Relaxed structures from a DFT study of CHCCHCHC adsorbed on Al-terminated θ-CuAl2(001)

They can include metastable forms and reference structures, such as a clean host or a free molecule. Learned potentials proposed many of the starting structures, and made any amorphous part.

A slab (Al64C5Cu24H3), relaxed in rev-vdW-DF2 with the first 48 atoms held:
96
Lattice="12.0884 0 0 0 12.0884 0 0 0 25" pbc="T T F"
Al 3.979 0.957 6
Al 10.023 0.957 6
Al 0.957 2.065 6
Al 7.001 2.065 6
Al 5.088 3.979 6
Al 11.132 3.979 6
Al 2.065 5.088 6
Al 8.11 5.088 6
Al 3.979 7.001 6
Al 10.023 7.001 6
Al 0.957 8.11 6
Al 7.001 8.11 6
Al 5.088 10.023 6
Al 11.132 10.023 6
Al 2.065 11.132 6
Al 8.11 11.132 6
Cu 0 0 7.218
Cu 6.044 0 7.218
Cu 3.022 3.022 7.218
Cu 9.066 3.022 7.218
Cu 0 6.044 7.218
Cu 6.044 6.044 7.218
Cu 3.022 9.066 7.218
Cu 9.066 9.066 7.218
Al 2.065 0.957 8.435
Al 8.11 0.957 8.435
Al 5.088 2.065 8.435
Al 11.132 2.065 8.435
Al 0.957 3.979 8.435
Al 7.001 3.979 8.435
Al 3.979 5.088 8.435
Al 10.023 5.088 8.435
Al 2.065 7.001 8.435
Al 8.11 7.001 8.435
Al 5.088 8.11 8.435
Al 11.132 8.11 8.435
Al 0.957 10.023 8.435
Al 7.001 10.023 8.435
Al 3.979 11.132 8.435
Al 10.023 11.132 8.435
Cu 0 0 9.653
Cu 6.044 0 9.653
Cu 3.022 3.022 9.653
Cu 9.066 3.022 9.653
Cu 0 6.044 9.653
Cu 6.044 6.044 9.653
Cu 3.022 9.066 9.653
Cu 9.066 9.066 9.653
Al 10.006 0.951 10.783
Al 0.974 2.04 10.809
Al 7.017 2.062 10.85
Al 5.121 3.943 10.847
Al 11.171 3.94 10.798
Al 2.086 5.104 10.816
Al 8.08 5.064 10.834
Al 3.977 7.004 10.832
Al 9.989 6.979 10.81
Al 0.93 8.124 10.806
Al 6.987 8.115 10.835
Al 5.095 10.016 10.804
Al 2.065 11.165 10.841
Al 8.102 11.155 10.784
Al 3.978 0.973 10.866
Al 11.099 10.028 10.878
Cu 6.052 0.012 12.085
Cu 3.04 3.039 12.111
Cu 9.088 3.038 12.071
Cu 0.006 6.017 12.112
Cu 3.014 9.112 12.135
Cu 6.053 6 12.168
Cu 9.043 9.123 12.161
Cu 12.041 12.053 12.159
Al 11.109 2.055 13.131
Al 0.918 3.913 13.095
Al 10.035 5.107 13.09
Al 3.901 5.166 13.094
Al 2.059 7.019 13.122
Al 8.159 6.993 13.111
Al 5.105 8.139 13.123
Al 11.092 8.054 13.14
Al 0.841 9.9 13.066
Al 6.934 10.034 13.123
Al 3.974 11.173 13.123
Al 9.685 11.449 13.073
Al 5.069 2.072 13.221
Al 1.875 1.089 13.251
Al 7.839 1.333 13.443
Al 7.303 4.205 13.418
C 6.619 2.68 14.432
C 3.134 0.248 14.604
C 4.241 1.128 14.779
H 2.707 11.796 15.469
C 6.13 2.298 15.72
C 4.993 1.483 15.912
H 6.68 2.61 16.62
H 4.738 1.149 16.927

A slab (Al64C5Cu24H3), relaxed in rev-vdW-DF2 with the first 48 atoms held:
96
Lattice="12.0884 0 0 0 12.0884 0 0 0 25" pbc="T T F"
Al 3.979 0.957 6
Al 10.023 0.957 6
Al 0.957 2.065 6
Al 7.001 2.065 6
Al 5.088 3.979 6
Al 11.132 3.979 6
Al 2.065 5.088 6
Al 8.11 5.088 6
Al 3.979 7.001 6
Al 10.023 7.001 6
Al 0.957 8.11 6
Al 7.001 8.11 6
Al 5.088 10.023 6
Al 11.132 10.023 6
Al 2.065 11.132 6
Al 8.11 11.132 6
Cu 0 0 7.218
Cu 6.044 0 7.218
Cu 3.022 3.022 7.218
Cu 9.066 3.022 7.218
Cu 0 6.044 7.218
Cu 6.044 6.044 7.218
Cu 3.022 9.066 7.218
Cu 9.066 9.066 7.218
Al 2.065 0.957 8.435
Al 8.11 0.957 8.435
Al 5.088 2.065 8.435
Al 11.132 2.065 8.435
Al 0.957 3.979 8.435
Al 7.001 3.979 8.435
Al 3.979 5.088 8.435
Al 10.023 5.088 8.435
Al 2.065 7.001 8.435
Al 8.11 7.001 8.435
Al 5.088 8.11 8.435
Al 11.132 8.11 8.435
Al 0.957 10.023 8.435
Al 7.001 10.023 8.435
Al 3.979 11.132 8.435
Al 10.023 11.132 8.435
Cu 0 0 9.653
Cu 6.044 0 9.653
Cu 3.022 3.022 9.653
Cu 9.066 3.022 9.653
Cu 0 6.044 9.653
Cu 6.044 6.044 9.653
Cu 3.022 9.066 9.653
Cu 9.066 9.066 9.653
Al 3.966 0.947 10.784
Al 10.018 0.96 10.774
Al 7.017 2.024 10.829
Al 5.131 3.94 10.79
Al 2.041 5.066 10.823
Al 8.118 5.115 10.81
Al 3.943 6.981 10.82
Al 10.027 6.999 10.834
Al 0.939 8.109 10.831
Al 6.978 8.132 10.81
Al 11.14 10.021 10.811
Al 2.062 11.151 10.773
Al 0.969 2.066 10.903
Al 11.157 3.927 10.866
Al 5.061 10.03 10.883
Al 8.118 11.165 10.861
Cu 0.023 0.025 12.091
Cu 3.066 3.029 12.06
Cu 9.019 3.054 12.08
Cu 6.033 6.033 12.112
Cu 9.073 9.102 12.136
Cu -0.001 5.95 12.189
Cu 2.998 9.116 12.159
Cu 6.003 12.052 12.167
Al 5.057 2.049 13.146
Al 6.932 3.939 13.103
Al 3.983 5.107 13.086
Al 9.918 5.143 13.093
Al 2.097 6.987 13.109
Al 8.097 7.018 13.122
Al 5.076 8.099 13.124
Al 11.17 8.121 13.121
Al 6.931 9.929 13.102
Al 0.894 10.033 13.123
Al 3.635 11.433 13.065
Al 10.037 11.12 13.158
Al 7.858 1.107 13.348
Al 10.699 1.763 13.265
Al 1.297 4.167 13.403
Al 1.806 1.32 13.477
C 9.449 0.521 14.35
C 11.81 2.13 14.85
C 0.994 2.763 14.832
C 9.976 0.731 15.671
H 1.548 2.853 15.786
C 11.146 1.467 15.917
H 9.463 0.301 16.544
H 11.532 1.521 16.944
